Relaxed structures: Immm Nb3B4(001) on F-43m YNiBi(100)

4 cells of Nb3B4(001) on 2 of YNiBi(100), with [010] along [001]; the film is strained by +2.3% and −2.6% in the plane and +0.3% along its normal. The learned potential PET-MAD placed the film on the substrate, for up to three pairs of terminations. DFT then relaxed up to 6 Å on each side of the interface, with the rest of the substrate held and the rest of the film rigid, and the same atoms of each slab alone.

The interface (32 B, 14 Bi, 24 Nb, 14 Ni and 14 Y atoms), relaxed in r2SCAN+rVV10:
98
Lattice="4.5449 4.5449 0 -4.5449 4.5449 0 0 0 50.4" pbc="T T F"
Ni -2.271 4.554 7.396
Bi 2.27 2.324 8.479
Bi 2.271 6.78 8.482
Y 0.021 4.552 8.623
Y 4.52 4.551 8.623
Ni 0.002 2.277 10.168
Ni 0.002 6.823 10.17
Bi -0.002 0.004 11.79
Y -2.274 2.275 11.753
Bi -0.001 4.547 11.79
Y -2.272 6.816 11.752
Ni -2.273 4.545 13.375
Ni 2.272 4.545 13.375
Y 0 0 14.982
Bi -2.272 2.272 14.982
Bi 2.272 2.272 14.982
Y 0 4.545 14.982
Ni 0 2.272 16.589
Ni 0 6.817 16.589
Bi 0 0 18.196
Y -2.272 2.272 18.196
Y 2.272 2.272 18.196
Bi 0 4.545 18.196
Ni -2.273 4.545 19.803
Ni 2.272 4.545 19.803
Y 0 0 21.41
Bi -2.272 2.272 21.41
Bi 2.272 2.272 21.41
Y 0 4.545 21.41
Ni 0 2.272 23.017
Ni 0 6.817 23.017
Y -2.266 2.269 24.619
Y 2.265 2.272 24.619
Bi -0.002 4.551 24.616
Bi 0 9.08 24.615
Ni -2.274 4.541 26.201
Ni 2.27 4.541 26.202
Bi -2.132 2.274 27.805
Bi 2.126 2.26 27.805
Y 0.005 4.724 27.812
Y -0.011 8.899 27.808
Ni -0.004 2.261 29.439
Nb -2.226 6.81 30.794
Nb 2.215 6.794 30.793
Nb -0.005 4.545 30.92
Nb -0.007 9.059 30.919
B -0.006 2.257 31.576
B -2.278 4.529 31.613
B 2.267 4.53 31.641
B -0.006 6.802 31.646
B -1.153 3.389 32.507
B -3.404 5.67 32.507
B 1.136 5.673 32.559
B -1.148 7.931 32.559
Nb 1.128 3.393 33.444
Nb 3.405 5.666 33.445
Nb -1.147 5.668 33.468
Nb 1.135 7.936 33.468
B -1.14 3.392 34.352
B -3.417 5.667 34.352
B 1.135 5.662 34.365
B -1.147 7.941 34.365
B -0.006 2.257 35.321
B -2.278 4.529 35.325
B 2.267 4.529 35.326
B -0.006 6.802 35.336
Nb -0.006 4.529 36.072
Nb -2.278 6.802 36.072
Nb 2.267 6.802 36.072
Nb -0.006 9.074 36.072
Nb -0.007 2.257 37.902
Nb -2.279 4.53 37.902
Nb 2.266 4.53 37.902
Nb -0.007 6.802 37.902
B -0.006 4.53 38.638
B -2.279 6.802 38.638
B 2.266 6.802 38.638
B -0.007 9.075 38.638
B 1.128 3.395 39.598
B -1.145 5.667 39.598
B 3.4 5.667 39.598
B 1.128 7.94 39.598
Nb -1.143 3.395 40.495
Nb -3.415 5.667 40.495
Nb 1.13 5.667 40.495
Nb -1.143 7.94 40.495
B 1.128 3.394 41.396
B -1.145 5.667 41.396
B 3.4 5.667 41.396
B 1.128 7.939 41.396
B -0.009 4.529 42.353
B -2.281 6.802 42.353
B 2.264 6.802 42.353
B -0.009 9.074 42.353
Nb -0.008 2.258 43.052
Nb -2.28 4.531 43.052
Nb 2.265 4.531 43.052
Nb -0.008 6.803 43.052

The strained slab of Immm Nb3B4(001) alone (32 B and 24 Nb atoms), relaxed in r2SCAN+rVV10:
56
Lattice="4.5449 4.5449 0 -4.5449 4.5449 0 0 0 25.6" pbc="T T F"
Nb -0.005 4.529 6.716
Nb -2.278 6.801 6.716
Nb 2.266 6.801 6.716
Nb -0.006 9.073 6.716
B -0.006 2.256 7.413
B -2.278 4.528 7.413
B 2.267 4.528 7.414
B -0.006 6.801 7.414
B -1.142 3.392 8.333
B -3.414 5.665 8.333
B 1.13 5.665 8.334
B -1.142 7.937 8.334
Nb 1.13 3.392 9.273
Nb -1.142 5.665 9.273
Nb 3.403 5.665 9.273
Nb 1.13 7.937 9.273
B -1.142 3.392 10.172
B -3.414 5.665 10.172
B 1.13 5.665 10.173
B -1.142 7.937 10.173
B -0.006 2.256 11.136
B -2.278 4.528 11.136
B 2.267 4.528 11.136
B -0.006 6.801 11.136
Nb -0.006 4.528 11.885
Nb -2.278 6.801 11.885
Nb 2.267 6.801 11.885
Nb -0.006 9.073 11.885
Nb -0.007 2.256 13.714
Nb -2.279 4.528 13.714
Nb 2.266 4.528 13.714
Nb -0.007 6.801 13.714
B -0.006 4.529 14.451
B -2.279 6.801 14.451
B 2.266 6.801 14.451
B -0.006 9.074 14.451
B 1.128 3.394 15.411
B -1.145 5.666 15.411
B 3.4 5.666 15.411
B 1.128 7.938 15.411
Nb -1.143 3.394 16.308
Nb -3.415 5.666 16.308
Nb 1.13 5.666 16.308
Nb -1.143 7.939 16.308
B 1.128 3.393 17.209
B -1.145 5.665 17.209
B 3.4 5.665 17.209
B 1.128 7.938 17.209
B -0.009 4.528 18.166
B -2.281 6.8 18.166
B 2.264 6.8 18.166
B -0.009 9.073 18.166
Nb -0.007 2.257 18.865
Nb -2.28 4.529 18.865
Nb 2.265 4.529 18.865
Nb -0.008 6.802 18.865
